Relaxed structures from a DFT study of O at the (10-13)[1-210] symmetric tilt grain boundary in hcp Ru

They can include metastable forms and reference structures, such as a clean host or a free molecule. Learned potentials proposed many of the starting structures, and made any amorphous part.

A periodic cell (ORu132), relaxed in r2SCAN with the first 18 atoms held:
133
Lattice="8.1123 0 0 4.0562 8.2173 0 0 0 26.9493" pbc="T T T"
Ru 2.028 3.546 0
Ru 4.732 3.546 0
Ru 7.436 3.546 0
Ru 4.732 7.315 0
Ru 7.436 7.315 0
Ru 10.14 7.315 0
Ru 2.028 1.068 1.256
Ru 4.732 1.068 1.256
Ru 7.436 1.068 1.256
Ru 3.38 5.482 1.331
Ru 6.084 5.482 1.331
Ru 8.788 5.482 1.331
Ru 3.38 5.482 25.618
Ru 6.084 5.482 25.618
Ru 8.788 5.482 25.618
Ru 2.028 1.068 25.694
Ru 4.732 1.068 25.694
Ru 7.436 1.068 25.694
Ru 3.378 3.079 2.32
Ru 6.082 3.079 2.319
Ru 8.786 3.079 2.317
Ru 4.732 7.537 2.611
Ru 7.436 7.536 2.613
Ru 10.14 7.536 2.613
Ru 4.731 5.098 3.566
Ru 7.435 5.097 3.567
Ru 10.139 5.097 3.567
Ru 2.028 1.34 3.831
Ru 4.732 1.34 3.832
Ru 7.436 1.341 3.831
Ru 6.082 7.099 4.808
Ru 8.787 7.101 4.807
Ru 11.492 7.099 4.808
Ru 3.38 3.334 4.991
Ru 6.085 3.333 4.992
Ru 8.789 3.336 4.987
Ru 0.675 0.892 6.015
Ru 3.378 0.889 6.02
Ru 6.084 0.889 6.02
Ru 4.732 5.325 6.215
Ru 7.437 5.327 6.214
Ru 10.14 5.327 6.214
Ru 2.028 2.887 7.229
Ru 4.732 2.889 7.221
Ru 7.437 2.887 7.23
Ru 6.085 7.322 7.425
Ru 8.789 7.329 7.417
Ru 11.493 7.322 7.425
Ru 8.788 4.885 8.448
Ru 3.382 4.878 8.454
Ru 6.082 4.877 8.454
Ru 0.678 1.113 8.635
Ru 3.38 1.112 8.638
Ru 6.087 1.113 8.637
Ru 4.732 6.884 9.607
Ru 7.429 6.868 9.616
Ru 10.148 6.868 9.616
Ru 2.027 3.128 9.872
Ru 4.733 3.111 9.867
Ru 7.438 3.128 9.872
Ru 2.018 0.693 10.833
Ru 4.733 0.689 10.825
Ru 7.447 0.693 10.833
Ru 3.384 5.116 11.126
Ru 6.084 5.116 11.125
Ru 8.79 5.119 11.119
Ru 3.374 2.734 12.134
Ru 6.089 2.735 12.134
Ru 8.788 2.739 12.13
Ru 7.326 7.104 12.131
Ru 10.254 7.103 12.131
Ru 4.733 7.157 12.207
Ru 1.996 0.887 13.475
Ru 7.468 0.886 13.475
Ru 4.732 1.06 13.475
Ru 7.419 4.64 13.475
Ru 10.152 4.64 13.475
Ru 4.73 4.687 13.474
O 8.789 7.327 13.474
Ru 4.732 7.157 14.743
Ru 3.374 2.734 14.817
Ru 6.089 2.734 14.816
Ru 8.788 2.738 14.821
Ru 7.326 7.105 14.819
Ru 10.253 7.104 14.819
Ru 3.383 5.116 15.823
Ru 6.084 5.115 15.823
Ru 8.79 5.119 15.83
Ru 2.018 0.693 16.117
Ru 4.733 0.689 16.125
Ru 7.447 0.693 16.117
Ru 2.026 3.128 17.078
Ru 4.732 3.111 17.082
Ru 7.437 3.127 17.078
Ru 4.732 6.883 17.342
Ru 7.428 6.867 17.334
Ru 10.148 6.867 17.334
Ru 0.677 1.114 18.315
Ru 3.379 1.113 18.312
Ru 6.086 1.113 18.312
Ru 3.381 4.877 18.496
Ru 6.081 4.877 18.496
Ru 8.788 4.885 18.502
Ru 6.085 7.323 19.524
Ru 8.789 7.33 19.533
Ru 11.493 7.323 19.524
Ru 2.028 2.886 19.721
Ru 4.732 2.889 19.728
Ru 7.437 2.886 19.72
Ru 4.732 5.325 20.735
Ru 7.437 5.328 20.735
Ru 10.139 5.328 20.735
Ru 0.675 0.891 20.935
Ru 3.378 0.889 20.931
Ru 6.084 0.889 20.93
Ru 3.38 3.335 21.958
Ru 6.085 3.334 21.958
Ru 8.789 3.337 21.962
Ru 6.082 7.099 22.141
Ru 8.788 7.101 22.143
Ru 11.493 7.099 22.142
Ru 2.028 1.341 23.119
Ru 4.732 1.341 23.118
Ru 7.436 1.341 23.119
Ru 4.732 5.098 23.384
Ru 7.436 5.097 23.383
Ru 10.14 5.097 23.382
Ru 4.732 7.538 24.339
Ru 7.436 7.537 24.337
Ru 10.14 7.537 24.337
Ru 3.378 3.079 24.631
Ru 6.082 3.079 24.631
Ru 8.786 3.08 24.632

A periodic cell (ORu132), relaxed in r2SCAN with the first 18 atoms held:
133
Lattice="8.1123 0 0 4.0562 8.2173 0 0 0 26.9493" pbc="T T T"
Ru 2.028 3.546 0
Ru 4.732 3.546 0
Ru 7.436 3.546 0
Ru 4.732 7.315 0
Ru 7.436 7.315 0
Ru 10.14 7.315 0
Ru 2.028 1.068 1.256
Ru 4.732 1.068 1.256
Ru 7.436 1.068 1.256
Ru 3.38 5.482 1.331
Ru 6.084 5.482 1.331
Ru 8.788 5.482 1.331
Ru 3.38 5.482 25.618
Ru 6.084 5.482 25.618
Ru 8.788 5.482 25.618
Ru 2.028 1.068 25.694
Ru 4.732 1.068 25.694
Ru 7.436 1.068 25.694
Ru 3.378 3.082 2.316
Ru 6.082 3.084 2.313
Ru 8.786 3.081 2.316
Ru 4.732 7.54 2.61
Ru 7.437 7.54 2.61
Ru 10.14 7.54 2.611
Ru 4.732 5.1 3.565
Ru 7.435 5.1 3.565
Ru 10.14 5.102 3.562
Ru 2.029 1.347 3.829
Ru 4.732 1.348 3.828
Ru 7.437 1.347 3.828
Ru 6.083 7.113 4.798
Ru 8.787 7.11 4.804
Ru 11.491 7.11 4.803
Ru 3.38 3.346 4.983
Ru 6.084 3.339 4.988
Ru 8.789 3.346 4.984
Ru 0.675 0.902 6.012
Ru 3.38 0.901 6.013
Ru 6.084 0.901 6.006
Ru 4.735 5.338 6.204
Ru 7.434 5.339 6.204
Ru 10.141 5.342 6.198
Ru 2.028 2.908 7.224
Ru 4.736 2.9 7.228
Ru 7.432 2.9 7.228
Ru 6.085 7.338 7.416
Ru 8.784 7.338 7.419
Ru 11.499 7.338 7.419
Ru 3.387 4.888 8.433
Ru 6.084 4.906 8.437
Ru 8.781 4.888 8.432
Ru 0.678 1.143 8.621
Ru 3.381 1.144 8.621
Ru 6.086 1.117 8.632
Ru 4.748 6.91 9.604
Ru 7.42 6.91 9.604
Ru 10.141 6.903 9.59
Ru 2.029 3.128 9.895
Ru 4.727 3.123 9.878
Ru 7.443 3.124 9.879
Ru 2.029 0.709 10.838
Ru 4.707 0.727 10.833
Ru 7.462 0.727 10.833
Ru 3.517 5.117 10.991
Ru 8.656 5.119 10.99
Ru 6.087 5.154 11.184
Ru 6.084 2.738 12.147
Ru 3.385 2.711 12.17
Ru 8.782 2.712 12.171
O 10.143 5.438 12.182
Ru 4.76 7.171 12.204
Ru 7.41 7.172 12.204
Ru 10.141 7.354 12.19
Ru 2.03 0.866 13.489
Ru 4.742 0.859 13.495
Ru 7.43 0.86 13.494
Ru 4.742 4.641 13.522
Ru 7.423 4.641 13.522
Ru 10.14 4.53 13.843
Ru 4.737 7.109 14.742
Ru 7.432 7.11 14.742
Ru 6.084 2.705 14.842
Ru 10.141 7.114 14.766
Ru 3.406 2.684 14.872
Ru 8.763 2.685 14.873
Ru 6.085 5.117 15.834
Ru 3.409 5.099 15.883
Ru 8.762 5.1 15.883
Ru 4.732 0.638 16.122
Ru 7.437 0.638 16.122
Ru 2.028 0.651 16.121
Ru 2.029 3.088 17.102
Ru 4.739 3.083 17.093
Ru 7.429 3.083 17.092
Ru 4.738 6.862 17.347
Ru 7.43 6.862 17.347
Ru 10.14 6.854 17.356
Ru 0.675 1.095 18.323
Ru 3.381 1.096 18.323
Ru 6.085 1.088 18.324
Ru 3.383 4.855 18.514
Ru 6.083 4.861 18.511
Ru 8.784 4.854 18.513
Ru 6.085 7.307 19.535
Ru 8.787 7.303 19.534
Ru 11.495 7.303 19.534
Ru 2.028 2.869 19.732
Ru 4.734 2.867 19.729
Ru 7.434 2.867 19.729
Ru 4.733 5.311 20.745
Ru 7.435 5.311 20.745
Ru 10.14 5.314 20.751
Ru 0.674 0.874 20.938
Ru 3.38 0.874 20.938
Ru 6.083 0.874 20.942
Ru 3.38 3.326 21.968
Ru 6.085 3.325 21.968
Ru 8.789 3.326 21.968
Ru 6.083 7.09 22.15
Ru 8.787 7.088 22.148
Ru 11.492 7.089 22.148
Ru 2.028 1.333 23.122
Ru 4.732 1.332 23.121
Ru 7.436 1.332 23.121
Ru 4.732 5.088 23.388
Ru 7.435 5.088 23.388
Ru 10.14 5.089 23.389
Ru 4.732 7.532 24.34
Ru 7.436 7.532 24.34
Ru 10.14 7.532 24.34
Ru 3.379 3.076 24.636
Ru 6.082 3.077 24.639
Ru 8.786 3.076 24.636

A periodic cell (ORu132), relaxed in r2SCAN with the first 18 atoms held:
133
Lattice="8.1123 0 0 4.0562 8.2173 0 0 0 26.9493" pbc="T T T"
Ru 2.028 3.546 0
Ru 4.732 3.546 0
Ru 7.436 3.546 0
Ru 4.732 7.315 0
Ru 7.436 7.315 0
Ru 10.14 7.315 0
Ru 2.028 1.068 1.256
Ru 4.732 1.068 1.256
Ru 7.436 1.068 1.256
Ru 3.38 5.482 1.331
Ru 6.084 5.482 1.331
Ru 8.788 5.482 1.331
Ru 3.38 5.482 25.618
Ru 6.084 5.482 25.618
Ru 8.788 5.482 25.618
Ru 2.028 1.068 25.694
Ru 4.732 1.068 25.694
Ru 7.436 1.068 25.694
Ru 3.379 3.078 2.318
Ru 6.082 3.078 2.318
Ru 8.787 3.079 2.318
Ru 4.732 7.537 2.613
Ru 7.436 7.536 2.612
Ru 10.14 7.536 2.612
Ru 4.731 5.097 3.565
Ru 7.435 5.096 3.565
Ru 10.14 5.096 3.566
Ru 2.029 1.341 3.832
Ru 4.733 1.341 3.83
Ru 7.436 1.341 3.832
Ru 6.082 7.105 4.807
Ru 8.787 7.099 4.807
Ru 11.492 7.105 4.806
Ru 3.382 3.333 4.988
Ru 6.083 3.334 4.988
Ru 8.789 3.337 4.985
Ru 0.676 0.889 6.017
Ru 3.382 0.886 6.021
Ru 6.082 0.887 6.021
Ru 4.733 5.326 6.214
Ru 7.426 5.326 6.203
Ru 10.152 5.326 6.203
Ru 2.032 2.885 7.231
Ru 4.732 2.884 7.234
Ru 7.432 2.885 7.23
Ru 6.082 7.322 7.43
Ru 8.79 7.324 7.425
Ru 11.497 7.321 7.429
Ru 8.789 4.88 8.386
Ru 3.387 4.883 8.453
Ru 6.077 4.883 8.452
Ru 0.677 1.113 8.629
Ru 3.385 1.107 8.642
Ru 6.082 1.107 8.643
Ru 4.732 6.88 9.617
Ru 7.434 6.886 9.617
Ru 10.142 6.886 9.616
Ru 2.023 3.131 9.883
Ru 4.733 3.11 9.89
Ru 7.444 3.131 9.882
Ru 2.019 0.71 10.841
Ru 7.447 0.709 10.841
Ru 4.733 0.686 10.856
Ru 8.791 5.037 10.939
Ru 3.404 5.13 11.135
Ru 6.065 5.129 11.135
Ru 8.787 2.698 12.147
Ru 3.375 2.73 12.152
Ru 6.089 2.73 12.152
Ru 4.734 7.15 12.188
Ru 7.324 7.211 12.234
Ru 10.254 7.21 12.234
O 8.788 5.818 12.738
Ru 2.048 0.882 13.483
Ru 4.733 0.89 13.505
Ru 7.419 0.882 13.483
Ru 4.73 4.649 13.475
Ru 7.34 4.662 13.574
Ru 10.233 4.66 13.573
Ru 4.731 7.143 14.74
Ru 3.383 2.718 14.836
Ru 6.081 2.718 14.837
Ru 8.788 2.732 14.84
Ru 7.412 7.177 14.794
Ru 10.164 7.177 14.794
Ru 3.39 5.129 15.831
Ru 6.076 5.129 15.832
Ru 8.789 5.129 15.845
Ru 2.018 0.686 16.114
Ru 4.732 0.676 16.131
Ru 7.446 0.687 16.115
Ru 2.027 3.119 17.073
Ru 4.732 3.115 17.076
Ru 7.437 3.119 17.072
Ru 4.732 6.877 17.328
Ru 7.433 6.871 17.347
Ru 10.142 6.872 17.347
Ru 0.676 1.119 18.32
Ru 3.377 1.113 18.319
Ru 6.088 1.112 18.319
Ru 3.381 4.879 18.501
Ru 6.08 4.879 18.501
Ru 8.787 4.879 18.498
Ru 6.082 7.324 19.527
Ru 8.789 7.326 19.529
Ru 11.496 7.324 19.527
Ru 2.028 2.887 19.72
Ru 4.732 2.887 19.72
Ru 7.436 2.888 19.72
Ru 4.732 5.326 20.735
Ru 7.436 5.328 20.739
Ru 10.139 5.327 20.739
Ru 0.675 0.891 20.934
Ru 3.379 0.889 20.934
Ru 6.083 0.889 20.934
Ru 3.38 3.336 21.962
Ru 6.085 3.335 21.962
Ru 8.789 3.337 21.962
Ru 6.083 7.101 22.144
Ru 8.788 7.1 22.144
Ru 11.492 7.101 22.144
Ru 2.028 1.341 23.119
Ru 4.732 1.341 23.119
Ru 7.436 1.341 23.119
Ru 4.732 5.095 23.383
Ru 7.436 5.096 23.384
Ru 10.14 5.096 23.384
Ru 4.732 7.536 24.337
Ru 7.436 7.537 24.337
Ru 10.14 7.537 24.337
Ru 3.379 3.08 24.634
Ru 6.082 3.08 24.634
Ru 8.786 3.079 24.633

A periodic cell (ORu132), relaxed in r2SCAN with the first 18 atoms held:
133
Lattice="8.1123 0 0 4.0562 8.2173 0 0 0 26.9493" pbc="T T T"
Ru 2.028 3.546 0
Ru 4.732 3.546 0
Ru 7.436 3.546 0
Ru 4.732 7.315 0
Ru 7.436 7.315 0
Ru 10.14 7.315 0
Ru 2.028 1.068 1.256
Ru 4.732 1.068 1.256
Ru 7.436 1.068 1.256
Ru 3.38 5.482 1.331
Ru 6.084 5.482 1.331
Ru 8.788 5.482 1.331
Ru 3.38 5.482 25.618
Ru 6.084 5.482 25.618
Ru 8.788 5.482 25.618
Ru 2.028 1.068 25.694
Ru 4.732 1.068 25.694
Ru 7.436 1.068 25.694
Ru 3.378 3.078 2.32
Ru 6.082 3.078 2.32
Ru 8.786 3.08 2.318
Ru 4.732 7.536 2.613
Ru 7.437 7.536 2.613
Ru 10.14 7.536 2.613
Ru 4.731 5.097 3.566
Ru 7.436 5.096 3.569
Ru 10.139 5.097 3.569
Ru 2.029 1.341 3.833
Ru 4.733 1.342 3.832
Ru 7.436 1.34 3.833
Ru 6.083 7.101 4.807
Ru 8.787 7.101 4.81
Ru 11.492 7.101 4.807
Ru 3.381 3.334 4.991
Ru 6.085 3.334 4.991
Ru 8.789 3.335 4.989
Ru 0.676 0.891 6.019
Ru 3.38 0.888 6.021
Ru 6.084 0.888 6.021
Ru 4.733 5.324 6.218
Ru 7.436 5.324 6.216
Ru 10.142 5.324 6.216
Ru 2.029 2.886 7.233
Ru 4.732 2.887 7.229
Ru 7.436 2.887 7.233
Ru 6.084 7.323 7.426
Ru 8.79 7.323 7.425
Ru 11.496 7.323 7.425
Ru 8.789 4.877 8.444
Ru 3.384 4.879 8.456
Ru 6.081 4.879 8.456
Ru 0.678 1.111 8.643
Ru 3.38 1.112 8.638
Ru 6.087 1.112 8.638
Ru 4.733 6.877 9.619
Ru 7.429 6.876 9.616
Ru 10.149 6.876 9.616
Ru 2.03 3.118 9.878
Ru 4.733 3.12 9.882
Ru 7.437 3.118 9.878
Ru 2.02 0.685 10.846
Ru 4.734 0.693 10.828
Ru 7.446 0.685 10.845
Ru 8.79 5.106 11.035
Ru 3.397 5.126 11.123
Ru 6.072 5.125 11.124
Ru 3.372 2.725 12.137
Ru 6.092 2.725 12.136
Ru 8.788 2.71 12.124
Ru 4.734 7.143 12.203
Ru 7.409 7.162 12.167
Ru 10.17 7.162 12.167
Ru 2.021 0.886 13.475
Ru 4.734 0.929 13.475
Ru 7.449 0.886 13.475
Ru 4.731 4.649 13.474
Ru 7.376 4.624 13.474
Ru 10.197 4.622 13.475
O 8.792 6.199 13.477
Ru 4.732 7.144 14.747
Ru 3.372 2.724 14.814
Ru 6.093 2.724 14.814
Ru 8.789 2.71 14.826
Ru 7.408 7.164 14.783
Ru 10.168 7.162 14.783
Ru 3.397 5.125 15.826
Ru 6.071 5.124 15.825
Ru 8.79 5.106 15.913
Ru 2.02 0.685 16.104
Ru 4.733 0.693 16.123
Ru 7.445 0.686 16.105
Ru 2.028 3.117 17.072
Ru 4.732 3.121 17.067
Ru 7.436 3.118 17.071
Ru 4.732 6.877 17.331
Ru 7.428 6.875 17.334
Ru 10.149 6.875 17.334
Ru 0.676 1.112 18.308
Ru 3.379 1.112 18.312
Ru 6.087 1.112 18.312
Ru 3.383 4.879 18.494
Ru 6.08 4.878 18.494
Ru 8.788 4.877 18.506
Ru 6.083 7.323 19.523
Ru 8.789 7.324 19.524
Ru 11.496 7.323 19.523
Ru 2.03 2.885 19.716
Ru 4.732 2.887 19.721
Ru 7.436 2.886 19.716
Ru 4.732 5.325 20.732
Ru 7.436 5.325 20.734
Ru 10.141 5.325 20.734
Ru 0.676 0.891 20.931
Ru 3.379 0.887 20.929
Ru 6.084 0.888 20.93
Ru 3.381 3.335 21.958
Ru 6.085 3.334 21.958
Ru 8.789 3.335 21.96
Ru 6.084 7.101 22.142
Ru 8.788 7.101 22.14
Ru 11.492 7.101 22.142
Ru 2.029 1.341 23.117
Ru 4.732 1.342 23.118
Ru 7.436 1.341 23.117
Ru 4.732 5.098 23.384
Ru 7.436 5.097 23.381
Ru 10.14 5.097 23.381
Ru 4.732 7.536 24.337
Ru 7.436 7.536 24.336
Ru 10.14 7.536 24.336
Ru 3.379 3.079 24.63
Ru 6.083 3.079 24.63
Ru 8.786 3.08 24.632

A periodic cell (ORu132), relaxed in r2SCAN with the first 18 atoms held:
133
Lattice="8.1123 0 0 4.0562 8.2173 0 0 0 26.9493" pbc="T T T"
Ru 2.028 3.546 0
Ru 4.732 3.546 0
Ru 7.436 3.546 0
Ru 4.732 7.315 0
Ru 7.436 7.315 0
Ru 10.14 7.315 0
Ru 2.028 1.068 1.256
Ru 4.732 1.068 1.256
Ru 7.436 1.068 1.256
Ru 3.38 5.482 1.331
Ru 6.084 5.482 1.331
Ru 8.788 5.482 1.331
Ru 3.38 5.482 25.618
Ru 6.084 5.482 25.618
Ru 8.788 5.482 25.618
Ru 2.028 1.068 25.694
Ru 4.732 1.068 25.694
Ru 7.436 1.068 25.694
Ru 3.378 3.079 2.312
Ru 6.082 3.079 2.312
Ru 8.787 3.078 2.313
Ru 4.732 7.536 2.608
Ru 7.436 7.534 2.61
Ru 10.14 7.535 2.61
Ru 4.731 5.097 3.56
Ru 7.435 5.095 3.562
Ru 10.14 5.095 3.562
Ru 2.029 1.339 3.826
Ru 4.733 1.339 3.825
Ru 7.436 1.34 3.827
Ru 6.082 7.099 4.8
Ru 8.787 7.097 4.799
Ru 11.492 7.099 4.8
Ru 3.382 3.332 4.981
Ru 6.084 3.333 4.981
Ru 8.789 3.334 4.976
Ru 0.675 0.886 6.009
Ru 3.381 0.884 6.011
Ru 6.082 0.884 6.01
Ru 4.733 5.325 6.202
Ru 7.436 5.322 6.204
Ru 10.142 5.322 6.204
Ru 2.03 2.882 7.211
Ru 4.732 2.89 7.219
Ru 7.434 2.882 7.211
Ru 6.088 7.324 7.415
Ru 8.79 7.32 7.409
Ru 11.492 7.324 7.415
Ru 3.387 4.886 8.434
Ru 6.078 4.886 8.434
Ru 8.789 4.87 8.434
Ru 0.677 1.114 8.606
Ru 3.386 1.104 8.624
Ru 6.081 1.104 8.623
Ru 4.732 6.871 9.603
Ru 7.443 6.862 9.61
Ru 10.135 6.863 9.61
Ru 2.057 3.103 9.832
Ru 7.41 3.104 9.832
Ru 4.734 3.13 9.87
Ru 2.036 0.672 10.823
Ru 4.733 0.706 10.833
Ru 7.43 0.672 10.823
Ru 3.387 5.127 11.108
Ru 6.08 5.128 11.106
Ru 8.79 5.144 11.06
Ru 8.788 2.596 11.888
Ru 3.374 2.717 12.115
Ru 6.09 2.718 12.115
Ru 4.734 7.149 12.193
Ru 7.437 7.171 12.186
Ru 10.143 7.171 12.187
Ru 2.052 0.83 13.475
Ru 7.417 0.83 13.475
Ru 4.735 0.882 13.475
O 8.784 3.686 13.473
Ru 4.729 4.626 13.475
Ru 7.285 4.906 13.475
Ru 10.283 4.904 13.476
Ru 3.375 2.717 14.836
Ru 6.091 2.717 14.836
Ru 4.733 7.149 14.757
Ru 7.436 7.173 14.764
Ru 10.143 7.173 14.764
Ru 8.789 2.597 15.061
Ru 3.388 5.127 15.842
Ru 6.08 5.127 15.843
Ru 8.79 5.144 15.89
Ru 2.035 0.672 16.127
Ru 4.733 0.705 16.118
Ru 7.431 0.673 16.126
Ru 2.056 3.103 17.117
Ru 4.734 3.13 17.08
Ru 7.411 3.104 17.117
Ru 4.732 6.871 17.346
Ru 7.443 6.862 17.34
Ru 10.135 6.863 17.34
Ru 0.676 1.114 18.344
Ru 3.385 1.105 18.326
Ru 6.081 1.105 18.327
Ru 3.386 4.885 18.517
Ru 6.078 4.886 18.516
Ru 8.788 4.87 18.516
Ru 6.087 7.324 19.534
Ru 8.79 7.32 19.54
Ru 11.492 7.323 19.534
Ru 2.03 2.881 19.739
Ru 4.732 2.889 19.73
Ru 7.435 2.882 19.739
Ru 4.733 5.326 20.747
Ru 7.436 5.323 20.745
Ru 10.142 5.322 20.745
Ru 0.676 0.886 20.941
Ru 3.382 0.883 20.939
Ru 6.082 0.883 20.94
Ru 3.382 3.333 21.968
Ru 6.083 3.333 21.968
Ru 8.789 3.335 21.973
Ru 6.083 7.099 22.151
Ru 8.788 7.096 22.151
Ru 11.492 7.099 22.151
Ru 2.029 1.34 23.123
Ru 4.733 1.34 23.125
Ru 7.436 1.34 23.123
Ru 4.732 5.097 23.389
Ru 7.435 5.095 23.387
Ru 10.14 5.095 23.387
Ru 4.732 7.537 24.341
Ru 7.436 7.534 24.34
Ru 10.141 7.535 24.34
Ru 3.379 3.079 24.637
Ru 6.083 3.079 24.637
Ru 8.787 3.078 24.637

A periodic cell (ORu132), relaxed in r2SCAN with the first 18 atoms held:
133
Lattice="8.1123 0 0 4.0562 8.2173 0 0 0 26.9493" pbc="T T T"
Ru 2.028 3.546 0
Ru 4.732 3.546 0
Ru 7.436 3.546 0
Ru 4.732 7.315 0
Ru 7.436 7.315 0
Ru 10.14 7.315 0
Ru 2.028 1.068 1.256
Ru 4.732 1.068 1.256
Ru 7.436 1.068 1.256
Ru 3.38 5.482 1.331
Ru 6.084 5.482 1.331
Ru 8.788 5.482 1.331
Ru 3.38 5.482 25.618
Ru 6.084 5.482 25.618
Ru 8.788 5.482 25.618
Ru 2.028 1.068 25.694
Ru 4.732 1.068 25.694
Ru 7.436 1.068 25.694
Ru 3.378 3.08 2.317
Ru 6.083 3.08 2.316
Ru 8.786 3.082 2.315
Ru 4.732 7.538 2.608
Ru 7.437 7.54 2.609
Ru 10.14 7.54 2.609
Ru 4.731 5.101 3.562
Ru 7.436 5.1 3.561
Ru 10.139 5.1 3.561
Ru 2.028 1.347 3.829
Ru 4.732 1.349 3.822
Ru 7.437 1.346 3.829
Ru 6.082 7.113 4.796
Ru 8.787 7.107 4.804
Ru 11.492 7.113 4.795
Ru 3.381 3.34 4.983
Ru 6.084 3.34 4.983
Ru 8.789 3.344 4.983
Ru 0.675 0.903 6.018
Ru 3.381 0.895 6.014
Ru 6.082 0.895 6.014
Ru 4.733 5.338 6.2
Ru 7.427 5.337 6.198
Ru 10.152 5.336 6.199
Ru 2.03 2.895 7.226
Ru 4.732 2.905 7.224
Ru 7.435 2.896 7.226
Ru 6.076 7.331 7.416
Ru 8.789 7.338 7.409
Ru 11.504 7.33 7.416
Ru 3.391 4.885 8.446
Ru 6.074 4.886 8.446
Ru 8.788 4.872 8.368
Ru 0.677 1.125 8.649
Ru 3.379 1.133 8.639
Ru 6.088 1.133 8.638
Ru 4.732 6.876 9.62
Ru 7.402 6.929 9.576
Ru 10.175 6.929 9.576
Ru 2.031 3.119 9.87
Ru 4.734 3.123 9.887
Ru 7.436 3.119 9.87
Ru 4.733 0.693 10.843
Ru 8.79 5.295 10.829
Ru 2.032 0.68 10.857
Ru 7.434 0.68 10.857
Ru 3.384 5.137 11.143
Ru 6.084 5.138 11.142
Ru 3.387 2.711 12.137
Ru 6.078 2.712 12.138
Ru 8.79 2.554 12.158
Ru 4.734 7.123 12.228
Ru 7.431 7.143 12.19
Ru 10.149 7.144 12.19
O 8.785 4.467 12.548
Ru 4.734 0.835 13.5
Ru 2.044 0.862 13.5
Ru 7.424 0.861 13.5
Ru 4.73 4.62 13.462
Ru 7.231 4.704 13.673
Ru 10.34 4.698 13.672
Ru 7.432 7.114 14.747
Ru 10.147 7.113 14.746
Ru 3.398 2.692 14.842
Ru 6.068 2.691 14.843
Ru 4.732 7.126 14.755
Ru 8.788 2.703 14.857
Ru 3.407 5.123 15.902
Ru 6.059 5.125 15.904
Ru 8.79 5.121 15.87
Ru 4.733 0.649 16.125
Ru 2.032 0.661 16.113
Ru 7.433 0.66 16.113
Ru 2.033 3.095 17.082
Ru 4.733 3.097 17.097
Ru 7.433 3.095 17.083
Ru 7.435 6.86 17.345
Ru 10.142 6.86 17.345
Ru 4.732 6.875 17.352
Ru 0.676 1.107 18.322
Ru 3.379 1.094 18.323
Ru 6.086 1.094 18.323
Ru 3.379 4.862 18.533
Ru 6.085 4.862 18.534
Ru 8.788 4.855 18.505
Ru 6.085 7.311 19.536
Ru 8.789 7.31 19.53
Ru 11.492 7.311 19.536
Ru 2.028 2.874 19.73
Ru 4.732 2.871 19.732
Ru 7.436 2.874 19.73
Ru 4.732 5.316 20.749
Ru 7.439 5.318 20.75
Ru 10.138 5.318 20.749
Ru 0.675 0.877 20.936
Ru 3.379 0.878 20.94
Ru 6.084 0.879 20.94
Ru 3.379 3.327 21.967
Ru 6.086 3.328 21.968
Ru 8.789 3.328 21.969
Ru 8.788 7.092 22.148
Ru 6.083 7.094 22.152
Ru 11.492 7.094 22.152
Ru 2.028 1.336 23.122
Ru 4.732 1.334 23.121
Ru 7.436 1.336 23.122
Ru 4.731 5.09 23.388
Ru 7.436 5.09 23.388
Ru 10.14 5.09 23.388
Ru 4.732 7.533 24.341
Ru 7.437 7.533 24.34
Ru 10.14 7.533 24.34
Ru 3.379 3.078 24.638
Ru 6.082 3.078 24.639
Ru 8.787 3.075 24.634
